Relaxed structures from a DFT study of an adatom of H on free-standing monolayer GaSe

They can include metastable forms and reference structures, such as a clean host or a free molecule. Learned potentials proposed many of the starting structures, and made any amorphous part.

A slab (Ga72HSe72, net moment 1 μB), relaxed in HSE06:
145
Lattice="22.6561 0 0 -11.328 19.6207 0 0 0 21" pbc="T T F"
Se 9.388 11.952 7.447
Se 13.268 11.952 7.447
Se 3.769 2.161 7.541
Se 7.549 2.162 7.535
Se 11.328 2.162 7.53
Se 15.108 2.162 7.535
Se 18.888 2.161 7.541
Se -1.885 5.435 7.54
Se 1.886 5.435 7.54
Se 5.657 5.431 7.525
Se 9.438 5.431 7.517
Se 13.219 5.431 7.517
Se 17 5.431 7.525
Se -3.77 8.709 7.532
Se 0 8.711 7.538
Se 3.771 8.709 7.532
Se 7.54 8.695 7.517
Se 11.328 8.705 7.51
Se 15.117 8.695 7.517
Se -5.658 11.984 7.541
Se -1.887 11.984 7.544
Se 1.888 11.984 7.544
Se 5.659 11.984 7.541
Se 0 15.251 7.549
Se -5.667 18.514 7.55
Se -1.89 18.516 7.544
Se 1.89 18.516 7.544
Se 5.668 18.514 7.55
Se 0 2.16 7.553
Se 11.328 15.216 7.57
Se -7.575 15.262 7.598
Se -3.784 15.252 7.553
Se 3.785 15.252 7.553
Se 7.576 15.262 7.598
Se -9.448 18.492 7.607
Se 9.449 18.492 7.607
Ga 11.328 12.95 8.603
Ga 1.888 3.258 8.698
Ga 5.661 3.256 8.685
Ga 9.441 3.257 8.679
Ga 13.216 3.257 8.679
Ga 16.996 3.256 8.685
Ga 20.769 3.258 8.698
Ga 0 6.531 8.691
Ga 3.777 6.529 8.685
Ga 7.549 6.52 8.673
Ga 11.328 6.525 8.664
Ga 15.108 6.52 8.673
Ga 18.88 6.529 8.685
Ga -1.888 9.8 8.691
Ga 1.888 9.8 8.691
Ga 5.664 9.795 8.681
Ga 9.433 9.801 8.652
Ga 13.224 9.801 8.652
Ga 16.992 9.795 8.681
Ga -3.775 13.069 8.7
Ga 0 13.069 8.699
Ga 3.776 13.069 8.701
Ga 7.562 13.051 8.689
Ga 15.095 13.051 8.689
Ga -5.664 16.343 8.718
Ga -1.89 16.339 8.701
Ga 1.891 16.339 8.701
Ga 5.665 16.343 8.718
Ga -7.545 19.61 8.709
Ga -3.777 19.608 8.696
Ga 0 19.608 8.692
Ga 3.777 19.608 8.696
Ga 7.546 19.61 8.709
Ga 11.328 19.616 8.731
Ga 9.481 16.306 8.763
Ga 13.176 16.305 8.763
Ga 5.671 3.272 11.142
Ga 9.443 3.262 11.136
Ga 13.214 3.262 11.136
Ga 16.986 3.272 11.142
Ga 0 6.538 11.147
Ga 3.781 6.536 11.141
Ga 7.553 6.528 11.129
Ga 11.329 6.528 11.12
Ga 15.104 6.528 11.129
Ga 18.876 6.536 11.141
Ga -1.889 9.802 11.148
Ga 1.89 9.802 11.148
Ga 5.67 9.797 11.137
Ga 9.44 9.804 11.111
Ga 13.217 9.804 11.111
Ga 16.987 9.797 11.137
Ga 11.328 12.994 11.056
Ga 7.575 13.053 11.147
Ga 15.082 13.053 11.147
Ga 0 19.611 11.148
Ga 0 0.026 11.183
Ga 3.806 0.027 11.161
Ga 18.851 0.027 11.161
Ga -1.892 3.274 11.155
Ga 1.893 3.274 11.155
Ga -3.78 13.069 11.156
Ga 0 13.069 11.155
Ga 3.781 13.069 11.156
Ga -5.659 16.346 11.173
Ga -1.889 16.34 11.157
Ga 1.889 16.34 11.157
Ga 5.66 16.346 11.173
Ga -9.433 16.386 11.229
Ga 9.434 16.386 11.229
Ga -3.771 19.613 11.153
Ga 3.772 19.612 11.153
Se 0 2.204 12.324
Se 3.789 2.199 12.312
Se 7.556 2.177 12.295
Se 11.328 2.173 12.293
Se 15.1 2.177 12.295
Se 18.868 2.199 12.312
Se 5.67 5.447 12.293
Se 9.444 5.442 12.282
Se 13.213 5.442 12.282
Se 16.987 5.447 12.293
Se -1.891 5.454 12.3
Se 1.892 5.454 12.3
Se -3.78 8.713 12.295
Se 0 8.716 12.301
Se 3.781 8.713 12.295
Se 7.558 8.702 12.277
Se 11.328 8.71 12.258
Se 15.099 8.702 12.277
Se -5.673 11.976 12.295
Se -1.889 11.979 12.306
Se 1.89 11.979 12.306
Se 5.674 11.976 12.295
Se 9.452 11.956 12.291
Se 13.205 11.956 12.291
Se -7.549 15.237 12.318
Se -3.774 15.248 12.317
Se 0 15.25 12.309
Se 3.775 15.248 12.317
Se 7.55 15.237 12.318
Se -5.655 18.53 12.321
Se -1.885 18.522 12.306
Se 1.886 18.522 12.306
Se 5.656 18.53 12.321
Se -9.409 18.588 12.33
Se 9.41 18.588 12.33
Se 11.329 15.5 12.602
H 11.329 16.688 13.553

A slab (Ga72HSe72, charge -1), relaxed in HSE06:
145
Lattice="22.6561 0 0 -11.328 19.6207 0 0 0 21" pbc="T T F"
Se 3.771 2.282 7.321
Se -5.578 18.476 7.321
Se 7.554 2.181 7.449
Se 11.344 2.184 7.463
Se 15.123 2.182 7.497
Se 18.901 2.179 7.523
Se -1.878 5.432 7.525
Se 1.88 5.456 7.5
Se 5.68 5.485 7.462
Se 9.451 5.463 7.463
Se 13.231 5.459 7.487
Se 17.005 5.451 7.511
Se -3.774 8.721 7.519
Se -0.003 8.72 7.503
Se 3.777 8.732 7.484
Se 7.564 8.744 7.476
Se 11.34 8.736 7.498
Se 15.111 8.731 7.512
Se -5.674 12.008 7.526
Se -1.889 11.988 7.504
Se 1.891 11.992 7.495
Se 5.674 12.002 7.501
Se 9.453 12.015 7.508
Se 13.226 12.009 7.524
Se -3.775 15.25 7.501
Se 0.011 15.255 7.485
Se 3.79 15.263 7.501
Se 7.573 15.273 7.532
Se -1.85 18.527 7.462
Se 1.914 18.529 7.476
Se 5.692 18.529 7.507
Se 0.016 2.125 7.617
Se -7.592 15.302 7.617
Se 11.366 15.307 7.625
Se 9.5 18.54 7.625
Se -9.357 18.579 7.575
Ga 11.344 0 8.62
Ga 1.952 3.259 8.649
Ga 5.63 3.268 8.577
Ga 9.434 3.267 8.602
Ga 13.219 3.271 8.631
Ga 3.784 6.541 8.63
Ga 11.331 6.543 8.631
Ga 7.56 6.554 8.62
Ga 1.891 9.81 8.646
Ga 5.669 9.813 8.638
Ga 9.445 9.826 8.643
Ga 0.002 13.083 8.646
Ga 3.779 13.082 8.648
Ga -5.642 16.412 8.649
Ga -1.883 16.357 8.63
Ga 1.892 16.354 8.638
Ga -3.795 19.593 8.577
Ga 3.792 19.617 8.642
Ga 18.895 0.005 8.687
Ga 4.029 0.146 8.665
Ga -1.871 3.257 8.702
Ga 17.008 3.267 8.662
Ga -3.762 6.535 8.668
Ga 0.01 6.54 8.664
Ga 15.112 6.545 8.653
Ga -5.661 9.825 8.668
Ga -1.881 9.814 8.661
Ga 13.221 9.826 8.662
Ga -7.555 13.102 8.703
Ga -3.771 13.09 8.665
Ga 7.56 13.088 8.666
Ga 11.34 13.091 8.688
Ga 5.674 16.354 8.666
Ga 9.443 16.352 8.737
Ga -9.424 16.483 8.801
Ga -11.205 19.569 8.8
Ga 5.612 3.227 11.04
Ga -3.84 19.597 11.04
Ga 11.321 -0.001 11.074
Ga 18.834 0.002 11.135
Ga 1.96 3.24 11.113
Ga 9.426 3.262 11.056
Ga 13.209 3.269 11.087
Ga 16.997 3.269 11.119
Ga -3.764 6.536 11.124
Ga 0.014 6.533 11.118
Ga 3.788 6.53 11.086
Ga 7.548 6.535 11.074
Ga 11.324 6.534 11.087
Ga 15.107 6.542 11.108
Ga -5.661 9.823 11.124
Ga -1.881 9.815 11.117
Ga 1.89 9.806 11.103
Ga 5.661 9.799 11.094
Ga 9.429 9.798 11.098
Ga 13.218 9.815 11.119
Ga 11.307 13.04 11.135
Ga -3.775 13.096 11.119
Ga -0.003 13.085 11.103
Ga 3.768 13.076 11.104
Ga 7.54 13.068 11.123
Ga 5.647 16.346 11.123
Ga -5.655 16.429 11.113
Ga -1.891 16.366 11.087
Ga 1.877 16.354 11.095
Ga -7.795 19.482 11.104
Ga 3.76 19.617 11.098
Ga -1.876 3.254 11.154
Ga -7.56 13.099 11.154
Ga 9.403 16.33 11.189
Ga 13.171 16.407 11.278
Ga 11.356 19.553 11.278
Se 7.539 2.173 12.173
Se 11.318 2.183 12.223
Se 15.093 2.181 12.248
Se 1.904 5.448 12.247
Se 5.679 5.44 12.207
Se 9.437 5.44 12.223
Se 13.213 5.448 12.245
Se 3.778 8.713 12.246
Se 7.548 8.707 12.245
Se 11.323 8.71 12.248
Se -3.77 15.276 12.247
Se -0.006 15.266 12.246
Se -1.891 18.549 12.207
Se 1.874 18.534 12.245
Se 0.034 2.187 12.289
Se 3.81 2.173 12.258
Se 18.868 2.182 12.295
Se -1.878 5.452 12.283
Se 16.991 5.453 12.267
Se -3.771 8.723 12.268
Se 0.006 8.722 12.265
Se 15.106 8.718 12.267
Se -5.657 11.998 12.284
Se -1.884 11.995 12.265
Se 1.883 11.987 12.254
Se 5.648 11.974 12.257
Se 9.414 11.953 12.277
Se 13.212 11.978 12.296
Se 7.501 15.231 12.303
Se 11.262 15.169 12.324
Se -7.529 15.286 12.289
Se 3.753 15.255 12.257
Se 5.619 18.527 12.277
Se 9.328 18.519 12.324
Se -5.655 18.564 12.258
Se -9.832 18.304 12.842
H 11.714 17.661 13.679

A slab (Ga72HSe72, charge +1), relaxed in rev-vdW-DF2:
145
Lattice="22.7553 0 0 -11.3777 19.7067 0 0 0 21" pbc="T T F"
Se 0 2.194 7.585
Se 3.797 2.196 7.579
Se 7.587 2.191 7.579
Se 11.378 2.189 7.58
Se 15.168 2.191 7.58
Se 18.958 2.197 7.58
Se -1.897 5.476 7.581
Se 1.896 5.476 7.581
Se 5.688 5.474 7.579
Se 9.481 5.471 7.579
Se 13.274 5.471 7.579
Se 17.067 5.474 7.58
Se -3.791 8.758 7.581
Se 0 8.758 7.581
Se 3.791 8.757 7.581
Se 7.581 8.751 7.579
Se 11.378 8.752 7.587
Se 15.174 8.751 7.579
Se -5.685 12.041 7.584
Se -1.895 12.042 7.581
Se 1.895 12.042 7.581
Se 5.685 12.04 7.584
Se 9.465 12.024 7.553
Se 13.291 12.024 7.554
Se -7.561 15.322 7.553
Se -3.784 15.328 7.579
Se 0 15.327 7.58
Se 3.784 15.328 7.58
Se 7.561 15.322 7.554
Se -9.474 18.635 7.554
Se -5.684 18.615 7.586
Se -1.894 18.613 7.579
Se 1.894 18.613 7.58
Se 5.684 18.615 7.588
Se 9.474 18.636 7.554
Se 11.378 15.327 7.663
Ga 0 0.005 8.744
Ga -7.58 13.135 8.742
Ga 7.58 13.134 8.743
Ga 11.378 13.071 8.7
Ga -9.424 16.455 8.7
Ga 9.424 16.455 8.7
Ga 3.805 0.015 8.756
Ga 7.597 0.007 8.761
Ga 11.377 0.003 8.762
Ga 15.158 0.007 8.763
Ga 18.951 0.016 8.757
Ga -1.902 3.292 8.761
Ga 1.902 3.292 8.761
Ga 5.697 3.289 8.761
Ga 9.484 3.283 8.761
Ga 13.271 3.283 8.762
Ga 17.058 3.289 8.762
Ga -3.793 6.569 8.763
Ga 0 6.571 8.762
Ga 3.793 6.568 8.762
Ga 7.585 6.559 8.761
Ga 11.378 6.554 8.762
Ga 15.17 6.559 8.761
Ga -5.685 9.845 8.761
Ga 5.685 9.845 8.76
Ga 9.474 9.835 8.756
Ga 13.282 9.834 8.756
Ga -1.895 9.852 8.762
Ga 1.894 9.852 8.762
Ga -3.783 13.139 8.76
Ga 0 13.138 8.762
Ga 3.783 13.139 8.761
Ga -5.669 16.425 8.755
Ga -1.888 16.427 8.761
Ga 1.888 16.427 8.762
Ga 5.668 16.425 8.757
Ga 11.377 12.86 11.147
Ga -9.241 16.563 11.146
Ga 9.239 16.562 11.146
Ga -0.001 0.011 11.203
Ga 3.822 0.036 11.219
Ga 7.601 0.01 11.22
Ga 11.377 0.005 11.221
Ga 15.153 0.01 11.221
Ga 18.931 0.036 11.22
Ga -1.902 3.294 11.219
Ga 1.901 3.294 11.219
Ga 5.7 3.293 11.22
Ga 9.484 3.283 11.221
Ga 13.27 3.283 11.221
Ga 17.054 3.292 11.221
Ga -3.793 6.569 11.222
Ga -0.001 6.572 11.221
Ga 3.792 6.569 11.221
Ga 7.584 6.555 11.22
Ga 11.377 6.55 11.22
Ga 15.17 6.555 11.22
Ga -5.684 9.844 11.218
Ga 5.683 9.845 11.218
Ga 9.465 9.81 11.219
Ga 13.289 9.809 11.219
Ga -1.895 9.852 11.221
Ga 1.894 9.853 11.22
Ga -7.576 13.132 11.202
Ga -3.782 13.138 11.218
Ga -0.001 13.139 11.221
Ga 3.782 13.139 11.218
Ga 7.574 13.133 11.202
Ga -5.643 16.431 11.218
Ga -1.884 16.429 11.22
Ga 1.883 16.429 11.22
Ga 5.641 16.431 11.22
Se 11.376 15.329 11.957
Se -0.001 2.185 12.392
Se 3.799 2.204 12.406
Se 7.588 2.193 12.405
Se 11.377 2.19 12.404
Se 15.166 2.193 12.406
Se 18.955 2.204 12.407
Se -1.896 5.475 12.404
Se 1.895 5.475 12.403
Se 5.688 5.475 12.405
Se 9.48 5.47 12.405
Se 13.274 5.47 12.405
Se 17.066 5.475 12.405
Se 7.576 8.746 12.406
Se 11.377 8.749 12.398
Se 15.178 8.746 12.406
Se -3.792 8.759 12.403
Se -0.001 8.759 12.403
Se 3.791 8.759 12.403
Se -5.693 12.046 12.391
Se -1.896 12.042 12.403
Se 1.896 12.042 12.403
Se 5.692 12.046 12.391
Se 9.46 12.019 12.415
Se 13.293 12.019 12.415
Se -7.555 15.323 12.414
Se -3.777 15.327 12.405
Se -0.001 15.327 12.405
Se 3.776 15.327 12.407
Se 7.553 15.323 12.415
Se -9.471 18.642 12.417
Se -5.681 18.618 12.398
Se -1.893 18.614 12.405
Se 1.892 18.614 12.405
Se 5.679 18.618 12.399
Se 9.47 18.642 12.416
H 11.373 15.328 13.447

A slab (Ga72HSe72, net moment 1 μB), relaxed in rev-vdW-DF2:
145
Lattice="22.7553 0 0 -11.3777 19.7067 0 0 0 21" pbc="T T F"
Se 3.789 2.256 7.427
Se -5.633 18.576 7.426
Se 7.589 2.192 7.491
Se 11.386 2.191 7.5
Se 15.178 2.19 7.518
Se 18.969 2.191 7.53
Se -1.894 5.466 7.533
Se 1.89 5.479 7.521
Se 5.696 5.494 7.499
Se 9.487 5.481 7.5
Se 13.281 5.478 7.512
Se 17.071 5.474 7.525
Se -3.793 8.758 7.529
Se -0.003 8.758 7.524
Se 3.791 8.764 7.514
Se 7.59 8.77 7.508
Se 11.382 8.765 7.517
Se 15.173 8.762 7.525
Se -5.694 12.049 7.532
Se -1.898 12.04 7.524
Se 1.896 12.043 7.519
Se 5.692 12.048 7.521
Se 13.278 12.048 7.53
Se 9.485 12.054 7.523
Se -3.792 15.319 7.52
Se 0.004 15.323 7.514
Se 3.798 15.328 7.522
Se 7.594 15.333 7.535
Se -9.456 18.627 7.542
Se -1.876 18.609 7.499
Se 1.909 18.61 7.508
Se 5.7 18.61 7.523
Se 0.001 2.165 7.575
Se -7.606 15.34 7.575
Se 11.396 15.348 7.585
Se 9.509 18.618 7.585
Ga 3.893 0.058 8.602
Ga 11.388 0.002 8.682
Ga 15.175 -0.001 8.694
Ga 18.96 0.007 8.715
Ga 1.916 3.287 8.696
Ga 5.685 3.292 8.658
Ga 9.485 3.287 8.672
Ga 13.276 3.286 8.688
Ga 17.069 3.285 8.704
Ga 20.856 3.283 8.724
Ga -3.791 6.567 8.707
Ga 0 6.571 8.707
Ga 3.797 6.572 8.688
Ga 7.592 6.577 8.682
Ga 11.38 6.57 8.688
Ga 15.172 6.57 8.699
Ga -5.689 9.856 8.707
Ga -1.895 9.854 8.706
Ga 1.896 9.854 8.698
Ga 5.691 9.854 8.693
Ga 9.483 9.858 8.694
Ga 13.276 9.855 8.704
Ga -3.791 13.137 8.707
Ga 0 13.137 8.698
Ga 3.792 13.138 8.699
Ga 7.587 13.139 8.706
Ga 11.382 13.132 8.715
Ga 15.168 13.135 8.723
Ga -5.676 16.438 8.695
Ga -1.892 16.424 8.688
Ga 1.898 16.424 8.693
Ga 5.69 16.423 8.706
Ga 9.477 16.42 8.738
Ga -3.788 19.7 8.659
Ga -9.471 16.474 8.762
Ga -11.328 19.69 8.763
Ga 3.83 0.024 11.075
Ga 11.378 0.001 11.139
Ga 5.684 3.283 11.119
Ga 9.483 3.285 11.13
Ga 13.27 3.286 11.146
Ga 3.798 6.567 11.146
Ga 7.587 6.569 11.139
Ga 11.377 6.565 11.146
Ga -1.896 16.428 11.146
Ga -3.797 19.704 11.12
Ga 15.157 0 11.152
Ga 18.919 0.007 11.17
Ga 1.922 3.276 11.156
Ga 17.062 3.287 11.163
Ga 20.851 3.286 11.18
Ga -3.792 6.568 11.166
Ga 0.002 6.566 11.164
Ga 15.169 6.568 11.157
Ga 5.686 9.847 11.151
Ga 9.474 9.842 11.152
Ga 13.274 9.848 11.162
Ga -5.689 9.854 11.166
Ga -1.895 9.854 11.164
Ga 1.895 9.851 11.157
Ga -3.794 13.142 11.164
Ga -0.003 13.138 11.157
Ga 3.786 13.134 11.157
Ga 7.576 13.128 11.165
Ga 11.362 13.095 11.169
Ga 15.167 13.13 11.18
Ga -5.684 16.449 11.155
Ga 1.889 16.423 11.151
Ga 5.675 16.42 11.165
Ga 9.452 16.405 11.192
Ga 13.24 16.389 11.229
Ga 11.334 19.695 11.231
Se 3.817 2.191 12.326
Se 7.583 2.189 12.293
Se 11.373 2.191 12.318
Se 15.162 2.19 12.331
Se 1.904 5.469 12.33
Se 5.697 5.473 12.313
Se 9.481 5.469 12.318
Se 13.271 5.472 12.329
Se 17.063 5.476 12.341
Se -3.792 8.759 12.343
Se 0.001 8.758 12.341
Se 3.792 8.753 12.331
Se 7.582 8.751 12.33
Se 11.374 8.751 12.331
Se 15.17 8.755 12.341
Se -1.897 12.045 12.341
Se 1.892 12.04 12.336
Se 5.679 12.033 12.336
Se 9.464 12.018 12.347
Se -3.793 15.337 12.33
Se -0.005 15.33 12.331
Se 3.779 15.324 12.336
Se -5.678 18.633 12.325
Se -1.894 18.62 12.313
Se 1.887 18.613 12.33
Se 5.658 18.609 12.348
Se 0.009 2.2 12.352
Se 18.951 2.192 12.356
Se -1.896 5.477 12.351
Se -5.686 12.042 12.351
Se 13.27 12.031 12.355
Se -7.573 15.331 12.351
Se 7.557 15.312 12.359
Se 11.338 15.27 12.364
Se 9.413 18.606 12.365
Se -9.679 18.498 12.615
H 12.028 17.889 13.574

A slab (Ga72HSe72, charge -1), relaxed in rev-vdW-DF2:
145
Lattice="22.7553 0 0 -11.3777 19.7067 0 0 0 21" pbc="T T F"
Se 0 2.14 6.954
Se 3.779 2.182 6.982
Se 7.579 2.191 6.962
Se 11.377 2.189 6.964
Se 15.176 2.191 6.962
Se 18.976 2.182 6.982
Se -1.9 5.47 6.976
Se 1.899 5.47 6.976
Se 5.687 5.468 6.962
Se 9.481 5.474 6.962
Se 13.274 5.474 6.962
Se 17.068 5.468 6.962
Se -3.793 8.76 6.956
Se 0 8.761 6.956
Se 3.792 8.76 6.956
Se 7.585 8.758 6.964
Se 11.378 8.759 6.962
Se 15.17 8.759 6.964
Se -5.688 12.042 6.956
Se -1.897 12.043 6.961
Se 1.896 12.043 6.961
Se 5.687 12.042 6.956
Se 9.485 12.047 6.962
Se 13.27 12.047 6.962
Se -7.59 15.327 6.976
Se -3.791 15.326 6.956
Se 0 15.327 6.961
Se 3.79 15.326 6.956
Se 7.59 15.326 6.975
Se 11.378 15.343 6.982
Se -9.526 18.637 6.959
Se -5.691 18.616 6.976
Se -1.895 18.611 6.956
Se 1.894 18.611 6.956
Se 5.69 18.616 6.975
Se 9.524 18.636 6.954
Ga -1.822 3.241 8.115
Ga 1.822 3.241 8.116
Ga 5.667 3.272 8.142
Ga 9.474 3.281 8.138
Ga 13.281 3.281 8.138
Ga 17.088 3.272 8.141
Ga -3.788 6.567 8.136
Ga 0 6.565 8.135
Ga 3.788 6.567 8.136
Ga 7.578 6.565 8.138
Ga 11.377 6.569 8.138
Ga 15.177 6.565 8.138
Ga 1.895 9.85 8.136
Ga -5.684 9.856 8.135
Ga -1.895 9.85 8.136
Ga 5.684 9.856 8.135
Ga 9.481 9.861 8.138
Ga 13.274 9.861 8.138
Ga -7.585 13.143 8.136
Ga -3.795 13.14 8.136
Ga 0 13.138 8.137
Ga 3.794 13.14 8.136
Ga 7.584 13.142 8.136
Ga 11.377 13.162 8.142
Ga -5.692 16.424 8.136
Ga -1.9 16.423 8.136
Ga 1.899 16.423 8.136
Ga 5.692 16.424 8.135
Ga -9.483 16.506 8.116
Ga 9.482 16.507 8.115
Ga -7.659 19.665 8.117
Ga -3.797 19.704 8.136
Ga 0 19.701 8.135
Ga 3.796 19.704 8.136
Ga 7.659 19.664 8.114
Ga 22.751 0.002 8.746
Ga 3.759 0.01 10.583
Ga 7.588 -0.002 10.59
Ga 15.167 -0.002 10.589
Ga 18.997 0.01 10.581
Ga 1.888 3.25 10.583
Ga 20.868 3.249 10.583
Ga 5.684 3.282 10.599
Ga 9.477 3.282 10.596
Ga 13.278 3.282 10.596
Ga 17.071 3.282 10.598
Ga -3.793 6.572 10.59
Ga 0 6.565 10.591
Ga 3.792 6.572 10.59
Ga 7.581 6.567 10.596
Ga 11.377 6.569 10.595
Ga 15.174 6.567 10.596
Ga -5.684 9.856 10.593
Ga -1.895 9.85 10.594
Ga 1.895 9.85 10.595
Ga 5.684 9.856 10.593
Ga 9.481 9.858 10.596
Ga 13.274 9.858 10.596
Ga -7.582 13.136 10.59
Ga -3.795 13.14 10.595
Ga 0 13.138 10.594
Ga 3.794 13.141 10.594
Ga 7.582 13.136 10.589
Ga 11.377 13.143 10.599
Ga -5.693 16.424 10.592
Ga -1.9 16.422 10.595
Ga 1.899 16.422 10.594
Ga 5.692 16.424 10.591
Ga 9.507 16.446 10.582
Ga 13.248 16.445 10.583
Ga 0 19.701 10.593
Se 3.794 2.191 11.785
Se 7.587 2.188 11.776
Se 11.378 2.187 11.769
Se 15.168 2.188 11.776
Se 18.961 2.19 11.783
Se -1.906 5.475 11.753
Se 1.906 5.476 11.753
Se 5.689 5.476 11.776
Se 9.482 5.474 11.773
Se 13.273 5.474 11.773
Se 17.066 5.476 11.776
Se -3.793 8.762 11.774
Se 0 8.759 11.774
Se 3.793 8.762 11.774
Se 7.583 8.759 11.77
Se 11.377 8.758 11.773
Se 15.172 8.759 11.77
Se -5.686 12.04 11.774
Se -1.896 12.043 11.77
Se 1.896 12.043 11.77
Se 5.686 12.041 11.774
Se 9.479 12.042 11.776
Se 13.276 12.042 11.776
Se -7.589 15.318 11.754
Se -3.792 15.327 11.775
Se 0 15.327 11.77
Se 3.791 15.327 11.774
Se 7.588 15.318 11.753
Se 11.377 15.325 11.784
Se -5.682 18.62 11.754
Se -1.893 18.61 11.774
Se 1.893 18.61 11.774
Se 5.682 18.62 11.752
Se 0 2.419 11.978
Se -9.284 18.497 11.975
Se 9.284 18.497 11.975
Ga 0 0 12.473
H 0.002 0.001 14.046
